Relaxed structures from a DFT study of interstitial Ti at the Lomer edge dislocation in Si (Fd-3m)

They can include metastable forms and reference structures, such as a clean host or a free molecule. Learned potentials proposed many of the starting structures, and made any amorphous part.

The defect in the dipole's cell (Si560Ti), relaxed in r2SCAN:
561
Lattice="19.118 -19.3038 -1.9265 19.1181 19.3038 1.9234 0 0 15.3992" pbc="T T T"
Si 19.215 -17.244 0
Si 21.229 -15.86 -0.002
Si 17.405 -15.837 0.002
Si 15.888 -11.694 -0.003
Si 19.63 -11.739 -0.002
Si 23.473 -11.723 -0.002
Si 12.123 -11.573 -0.002
Si 25.451 -10.354 -0.002
Si 14.045 -10.306 -0.002
Si 17.777 -10.329 -0.002
Si 21.551 -10.341 -0.002
Si 8.281 -6.479 0
Si 12.115 -6.48 -0.001
Si 15.82 -6.318 -0.001
Si 19.519 -6.198 -0.002
Si 23.386 -6.165 -0.002
Si 31.356 -6.066 -0.003
Si 27.367 -6.007 -0.002
Si 10.198 -5.242 -0.001
Si 6.502 -5.027 -0.001
Si 13.895 -5.028 -0.001
Si 17.565 -4.818 -0.002
Si 21.375 -4.803 -0.002
Si 25.269 -4.733 -0.002
Si 29.419 -4.652 -0.003
Si 33.406 -4.749 -0.003
Ti 28.93 -1.631 -0.002
Si 9.005 -1.246 -0.001
Si 11.384 -1.247 -0.001
Si 5.428 -0.762 0
Si 14.957 -0.763 -0.002
Si 1.57 -0.705 0
Si 18.81 -0.701 -0.001
Si 22.657 -0.653 -0.001
Si 35.951 -0.663 -0.003
Si 32.041 -0.562 -0.003
Si 26.296 -0.435 -0.002
Si 26.852 -1.79 1.8
Si 18.871 -18.589 1.925
Si 17.587 -14.484 1.926
Si 21.403 -14.489 1.924
Si 19.537 -13.104 1.924
Si 23.402 -13.125 1.923
Si 15.815 -13.014 1.918
Si 10.197 -9.023 1.924
Si 14.046 -9.022 1.924
Si 17.777 -8.992 1.924
Si 21.548 -8.952 1.924
Si 25.451 -8.917 1.921
Si 29.321 -8.909 1.921
Si 8.268 -7.754 1.925
Si 12.125 -7.755 1.924
Si 15.888 -7.632 1.924
Si 19.618 -7.566 1.923
Si 23.462 -7.562 1.923
Si 27.382 -7.463 1.915
Si 10.196 -3.996 1.924
Si 6.595 -3.727 1.925
Si 13.798 -3.727 1.924
Si 17.363 -3.462 1.923
Si 21.166 -3.43 1.92
Si 33.587 -3.354 1.916
Si 25.073 -3.316 1.894
Si 29.533 -3.162 1.904
Si 8.511 -2.479 1.924
Si 11.881 -2.48 1.925
Si 5.007 -2.096 1.925
Si 15.384 -2.096 1.923
Si 19.161 -2.047 1.922
Si 22.993 -2.013 1.922
Si 35.646 -2.019 1.923
Si 31.721 -1.923 1.92
Si 7.946 1.902 1.925
Si 12.44 1.901 1.925
Si 3.952 2.028 1.925
Si 16.431 2.029 1.925
Si 20.279 2.065 1.927
Si 34.543 2.103 1.928
Si 27.607 2.437 1.926
Si 30.974 2.421 1.916
Si 10.193 3.121 1.925
Si 6.053 3.352 1.925
Si 14.331 3.351 1.925
Si 18.27 3.446 1.925
Si 22.061 3.508 1.943
Si 25.691 3.709 1.922
Si 32.902 3.682 1.91
Si 29.298 3.954 1.909
Si 8.261 7.498 1.924
Si 12.132 7.494 1.924
Si 16.039 7.574 1.925
Si 19.875 7.571 1.925
Si 23.615 7.618 1.924
Si 27.383 7.735 1.922
Si 10.199 8.941 1.924
Si 14.064 8.939 1.924
Si 17.956 8.963 1.925
Si 21.728 8.982 1.923
Si 25.461 9.002 1.923
Si 29.313 9.001 1.922
Si 23.697 12.986 1.923
Si 16.158 13.122 1.924
Si 20.004 13.102 1.924
Si 18.151 14.495 1.924
Si 21.951 14.486 1.924
Si 24.023 2.161 1.97
Si 19.213 -17.245 3.85
Si 21.228 -15.86 3.849
Si 17.401 -15.842 3.849
Si 15.885 -11.698 3.845
Si 19.63 -11.738 3.849
Si 23.474 -11.721 3.847
Si 12.122 -11.579 3.846
Si 25.452 -10.352 3.846
Si 14.044 -10.31 3.847
Si 17.775 -10.331 3.847
Si 21.551 -10.341 3.849
Si 12.115 -6.48 3.849
Si 15.82 -6.319 3.849
Si 19.52 -6.197 3.848
Si 23.391 -6.15 3.841
Si 27.348 -6.002 3.828
Si 31.297 -6.023 3.843
Si 10.197 -5.242 3.849
Si 6.5 -5.027 3.85
Si 13.895 -5.029 3.849
Si 17.567 -4.819 3.848
Si 21.379 -4.801 3.844
Si 25.276 -4.709 3.826
Si 33.368 -4.734 3.847
Si 9.006 -1.245 3.849
Si 11.385 -1.246 3.85
Si 14.964 -0.763 3.849
Si 18.827 -0.705 3.849
Si 22.69 -0.661 3.848
Si 31.998 -0.551 3.848
Si 26.605 -0.537 3.807
Si 7.555 0.55 3.85
Si 12.834 0.55 3.849
Si 16.768 0.674 3.849
Si 20.633 0.718 3.848
Si 28.107 1.211 3.85
Si 30.493 1.202 3.848
Si 10.194 4.583 3.85
Si 6.176 4.751 3.849
Si 25.61 5.013 3.847
Si 33.004 4.994 3.837
Si 29.308 5.207 3.837
Si 8.235 6.05 3.849
Si 23.68 6.304 3.848
Si 31.226 6.449 3.842
Si 27.395 6.457 3.845
Si 21.735 10.315 3.85
Si 25.465 10.285 3.849
Si 23.624 11.675 3.849
Si 22.147 15.841 3.849
Si 18.35 15.863 3.85
Si 20.348 17.254 3.848
Si 8.28 -6.479 3.85
Si 29.334 -4.557 3.85
Si 5.424 -0.763 3.851
Si 1.561 -0.706 3.851
Si 35.933 -0.665 3.851
Si 3.62 0.673 3.85
Si 24.489 0.78 3.855
Si 34.121 0.765 3.85
Si 14.211 4.749 3.85
Si 18.101 4.815 3.851
Si 21.899 4.844 3.866
Si 12.154 6.048 3.85
Si 16.104 6.174 3.851
Si 19.956 6.216 3.858
Si 17.969 10.347 3.852
Si 14.077 10.366 3.856
Si 16.057 11.732 3.854
Si 19.894 11.739 3.85
Si 12.159 11.817 3.856
Si 27.033 -1.878 5.749
Si 18.864 -18.59 5.773
Si 17.587 -14.486 5.773
Si 21.404 -14.488 5.773
Si 19.536 -13.105 5.774
Si 23.403 -13.123 5.773
Si 15.821 -13.008 5.774
Si 10.198 -9.024 5.774
Si 14.045 -9.025 5.774
Si 17.776 -8.995 5.773
Si 21.551 -8.947 5.771
Si 25.452 -8.91 5.768
Si 29.314 -8.903 5.768
Si 8.269 -7.755 5.774
Si 12.126 -7.756 5.774
Si 15.887 -7.634 5.774
Si 19.618 -7.566 5.772
Si 23.466 -7.553 5.768
Si 27.379 -7.451 5.764
Si 10.196 -3.995 5.774
Si 6.59 -3.725 5.774
Si 13.803 -3.727 5.774
Si 17.379 -3.461 5.773
Si 21.201 -3.433 5.772
Si 25.149 -3.334 5.767
Si 33.483 -3.339 5.773
Si 29.311 -3.083 5.767
Si 8.509 -2.479 5.774
Si 11.884 -2.48 5.774
Si 4.997 -2.097 5.775
Si 15.394 -2.098 5.773
Si 19.184 -2.05 5.773
Si 23.039 -2.014 5.771
Si 35.589 -2.019 5.773
Si 31.585 -1.895 5.772
Si 7.945 1.902 5.775
Si 12.443 1.9 5.775
Si 3.95 2.028 5.775
Si 16.438 2.027 5.775
Si 20.292 2.06 5.775
Si 24.078 2.107 5.777
Si 34.535 2.098 5.773
Si 27.616 2.458 5.769
Si 30.997 2.451 5.767
Si 10.194 3.121 5.775
Si 6.053 3.352 5.775
Si 14.335 3.35 5.775
Si 18.279 3.442 5.775
Si 22.097 3.472 5.777
Si 25.696 3.71 5.771
Si 32.918 3.702 5.769
Si 29.309 3.968 5.767
Si 8.261 7.5 5.774
Si 12.131 7.496 5.775
Si 16.039 7.573 5.778
Si 19.873 7.575 5.781
Si 23.619 7.616 5.773
Si 27.387 7.731 5.773
Si 10.197 8.945 5.773
Si 14.065 8.937 5.78
Si 17.955 8.964 5.779
Si 21.73 8.98 5.774
Si 25.465 8.999 5.773
Si 29.315 8.999 5.772
Si 23.693 12.988 5.774
Si 16.133 13.138 5.776
Si 19.995 13.105 5.775
Si 18.136 14.497 5.775
Si 21.945 14.486 5.774
Si 19.213 -17.245 7.697
Si 21.228 -15.86 7.697
Si 17.4 -15.842 7.697
Si 15.886 -11.698 7.702
Si 19.632 -11.736 7.697
Si 23.476 -11.717 7.697
Si 12.122 -11.579 7.701
Si 14.044 -10.31 7.7
Si 17.775 -10.331 7.7
Si 21.553 -10.336 7.697
Si 25.454 -10.345 7.697
Si 8.279 -6.479 7.699
Si 12.115 -6.479 7.698
Si 15.821 -6.318 7.698
Si 19.522 -6.197 7.697
Si 23.391 -6.157 7.697
Si 27.349 -6.012 7.697
Si 31.28 -6.018 7.697
Si 10.197 -5.242 7.699
Si 6.498 -5.027 7.699
Si 13.896 -5.029 7.698
Si 17.57 -4.819 7.697
Si 21.383 -4.804 7.697
Si 25.279 -4.726 7.697
Si 33.35 -4.736 7.698
Si 29.313 -4.55 7.697
Si 9.006 -1.245 7.698
Si 11.386 -1.246 7.699
Si 5.421 -0.764 7.699
Si 14.969 -0.764 7.698
Si 1.555 -0.707 7.699
Si 18.836 -0.707 7.698
Si 22.706 -0.665 7.698
Si 35.92 -0.665 7.696
Si 26.644 -0.544 7.697
Si 31.975 -0.546 7.697
Si 7.553 0.549 7.699
Si 12.836 0.548 7.699
Si 3.616 0.672 7.699
Si 16.773 0.672 7.698
Si 20.644 0.714 7.698
Si 24.511 0.772 7.698
Si 34.11 0.764 7.696
Si 28.114 1.231 7.697
Si 30.498 1.227 7.697
Si 10.194 4.585 7.699
Si 14.212 4.749 7.699
Si 6.177 4.752 7.699
Si 18.105 4.812 7.7
Si 21.915 4.826 7.698
Si 25.608 5.011 7.697
Si 33.012 5.003 7.697
Si 29.312 5.212 7.697
Si 12.153 6.049 7.7
Si 8.235 6.052 7.699
Si 16.107 6.172 7.701
Si 19.967 6.203 7.699
Si 23.682 6.303 7.698
Si 27.395 6.454 7.697
Si 31.229 6.453 7.697
Si 21.734 10.315 7.699
Si 25.466 10.284 7.698
Si 14.064 10.38 7.699
Si 17.96 10.356 7.7
Si 16.047 11.741 7.701
Si 19.891 11.739 7.699
Si 23.624 11.674 7.698
Si 12.141 11.836 7.699
Si 22.131 15.843 7.699
Si 18.31 15.869 7.699
Si 20.325 17.253 7.698
Si 18.871 -18.589 9.621
Si 17.588 -14.484 9.62
Si 21.404 -14.488 9.621
Si 19.537 -13.103 9.62
Si 23.403 -13.123 9.621
Si 15.815 -13.014 9.629
Si 10.196 -9.023 9.623
Si 14.046 -9.022 9.623
Si 17.778 -8.992 9.623
Si 21.551 -8.947 9.624
Si 25.453 -8.911 9.626
Si 29.315 -8.903 9.626
Si 8.267 -7.754 9.623
Si 12.125 -7.755 9.623
Si 15.888 -7.631 9.623
Si 19.62 -7.564 9.623
Si 23.466 -7.553 9.626
Si 27.38 -7.452 9.63
Si 10.196 -3.995 9.623
Si 6.59 -3.725 9.623
Si 13.803 -3.727 9.623
Si 17.379 -3.462 9.622
Si 21.201 -3.433 9.623
Si 25.149 -3.334 9.628
Si 33.482 -3.339 9.621
Si 29.311 -3.083 9.627
Si 8.509 -2.479 9.623
Si 11.884 -2.48 9.623
Si 4.997 -2.098 9.624
Si 15.394 -2.098 9.623
Si 19.184 -2.05 9.623
Si 23.039 -2.014 9.625
Si 35.589 -2.019 9.62
Si 27.033 -1.878 9.646
Si 31.585 -1.895 9.623
Si 7.945 1.901 9.623
Si 12.442 1.9 9.623
Si 3.95 2.028 9.623
Si 16.438 2.027 9.622
Si 20.293 2.058 9.621
Si 24.078 2.107 9.619
Si 34.535 2.098 9.62
Si 27.616 2.458 9.624
Si 30.997 2.451 9.628
Si 10.194 3.121 9.623
Si 14.335 3.349 9.623
Si 6.053 3.352 9.623
Si 18.28 3.44 9.622
Si 22.098 3.471 9.619
Si 25.696 3.709 9.623
Si 32.918 3.702 9.625
Si 29.309 3.968 9.627
Si 8.26 7.503 9.623
Si 12.129 7.5 9.623
Si 16.036 7.577 9.623
Si 19.871 7.576 9.617
Si 23.618 7.616 9.623
Si 27.386 7.731 9.622
Si 14.059 8.945 9.623
Si 10.195 8.951 9.623
Si 17.953 8.966 9.62
Si 21.73 8.979 9.622
Si 25.464 8.999 9.623
Si 29.315 8.999 9.622
Si 23.69 12.989 9.622
Si 16.122 13.142 9.624
Si 19.988 13.108 9.623
Si 18.126 14.498 9.623
Si 21.94 14.486 9.623
Si 19.215 -17.244 11.546
Si 21.229 -15.859 11.546
Si 17.405 -15.837 11.544
Si 15.888 -11.695 11.549
Si 19.63 -11.739 11.547
Si 23.474 -11.722 11.547
Si 12.123 -11.573 11.549
Si 25.452 -10.352 11.548
Si 14.045 -10.306 11.548
Si 17.777 -10.329 11.548
Si 21.551 -10.341 11.546
Si 8.279 -6.479 11.548
Si 12.115 -6.479 11.548
Si 15.821 -6.318 11.547
Si 19.521 -6.196 11.547
Si 10.197 -5.242 11.548
Si 6.499 -5.027 11.548
Si 13.895 -5.028 11.548
Si 17.568 -4.818 11.548
Si 33.369 -4.735 11.547
Si 29.334 -4.557 11.544
Si 9.006 -1.245 11.548
Si 11.385 -1.246 11.548
Si 5.424 -0.763 11.548
Si 14.964 -0.763 11.547
Si 1.561 -0.706 11.547
Si 18.827 -0.705 11.547
Si 22.69 -0.662 11.548
Si 35.933 -0.665 11.542
Si 31.998 -0.551 11.546
Si 7.555 0.549 11.548
Si 12.834 0.549 11.548
Si 3.62 0.673 11.548
Si 16.768 0.674 11.547
Si 20.634 0.718 11.548
Si 24.489 0.78 11.54
Si 34.121 0.765 11.543
Si 28.107 1.211 11.544
Si 30.493 1.202 11.547
Si 10.193 4.584 11.547
Si 14.21 4.749 11.547
Si 6.176 4.752 11.548
Si 18.102 4.813 11.545
Si 21.899 4.844 11.529
Si 25.61 5.012 11.548
Si 12.152 6.049 11.547
Si 8.235 6.052 11.547
Si 16.105 6.172 11.545
Si 19.956 6.215 11.538
Si 23.681 6.303 11.547
Si 27.395 6.457 11.549
Si 21.732 10.316 11.546
Si 25.464 10.285 11.546
Si 14.064 10.379 11.548
Si 17.962 10.351 11.547
Si 16.049 11.738 11.547
Si 19.89 11.739 11.546
Si 23.622 11.675 11.546
Si 12.141 11.836 11.549
Si 22.131 15.843 11.547
Si 18.31 15.869 11.547
Si 20.325 17.253 11.547
Si 23.391 -6.151 11.553
Si 27.348 -6.002 11.566
Si 31.297 -6.023 11.551
Si 21.379 -4.8 11.551
Si 25.276 -4.709 11.568
Si 26.604 -0.537 11.588
Si 33.004 4.994 11.557
Si 29.308 5.207 11.557
Si 31.226 6.449 11.552
Si 24.022 2.161 13.426
Si 18.882 -18.587 13.473
Si 17.586 -14.486 13.472
Si 21.403 -14.49 13.472
Si 19.536 -13.105 13.472
Si 23.402 -13.126 13.472
Si 15.818 -13.011 13.473
Si 10.197 -9.022 13.473
Si 14.046 -9.021 13.473
Si 17.777 -8.992 13.472
Si 21.548 -8.952 13.471
Si 25.451 -8.917 13.473
Si 29.321 -8.909 13.474
Si 8.268 -7.754 13.473
Si 12.125 -7.754 13.473
Si 15.888 -7.631 13.473
Si 19.619 -7.565 13.472
Si 23.463 -7.562 13.471
Si 27.382 -7.463 13.479
Si 10.196 -3.996 13.473
Si 6.595 -3.727 13.473
Si 13.797 -3.728 13.473
Si 17.364 -3.462 13.473
Si 21.166 -3.43 13.476
Si 33.587 -3.355 13.478
Si 25.072 -3.316 13.501
Si 29.533 -3.161 13.491
Si 8.511 -2.479 13.473
Si 11.881 -2.48 13.473
Si 5.007 -2.097 13.474
Si 15.384 -2.097 13.473
Si 19.161 -2.047 13.475
Si 22.993 -2.013 13.475
Si 35.646 -2.019 13.47
Si 31.722 -1.924 13.474
Si 7.946 1.902 13.473
Si 12.439 1.901 13.472
Si 3.952 2.028 13.473
Si 16.431 2.029 13.471
Si 20.28 2.065 13.469
Si 34.543 2.103 13.464
Si 27.607 2.437 13.467
Si 30.974 2.421 13.479
Si 10.193 3.121 13.472
Si 6.053 3.353 13.472
Si 14.331 3.351 13.472
Si 18.27 3.445 13.472
Si 22.061 3.508 13.453
Si 25.692 3.709 13.473
Si 32.902 3.682 13.484
Si 29.298 3.954 13.486
Si 8.261 7.499 13.474
Si 12.131 7.496 13.473
Si 16.039 7.573 13.469
Si 19.875 7.57 13.47
Si 23.616 7.617 13.471
Si 27.383 7.734 13.472
Si 10.197 8.944 13.474
Si 14.065 8.937 13.468
Si 17.957 8.961 13.47
Si 21.728 8.981 13.471
Si 25.461 9.001 13.472
Si 29.313 9 13.472
Si 23.692 12.987 13.471
Si 16.134 13.136 13.471
Si 19.994 13.105 13.471
Si 18.136 14.497 13.472
Si 21.944 14.486 13.472
Si 26.851 -1.79 13.595
Si 7.557 0.55 15.398
Si 12.83 0.55 15.398
Si 3.625 0.674 15.399
Si 16.757 0.678 15.398
Si 20.613 0.724 15.398
Si 34.154 0.784 15.396
Si 24.335 0.93 15.398
Si 28.036 1.166 15.396
Si 30.471 1.151 15.397
Si 10.194 4.583 15.398
Si 14.211 4.748 15.398
Si 6.176 4.751 15.398
Si 18.1 4.815 15.398
Si 21.905 4.836 15.398
Si 25.603 5.012 15.397
Si 33.007 5 15.397
Si 29.307 5.218 15.397
Si 8.235 6.05 15.398
Si 12.154 6.047 15.398
Si 16.104 6.174 15.397
Si 19.96 6.21 15.398
Si 23.678 6.306 15.397
Si 27.389 6.458 15.397
Si 31.228 6.454 15.396
Si 17.969 10.347 15.396
Si 21.734 10.315 15.396
Si 25.464 10.285 15.397
Si 14.077 10.365 15.392
Si 16.057 11.732 15.394
Si 19.894 11.739 15.396
Si 23.623 11.675 15.397
Si 12.159 11.816 15.391
Si 22.147 15.841 15.397
Si 18.35 15.863 15.397
Si 20.348 17.253 15.397
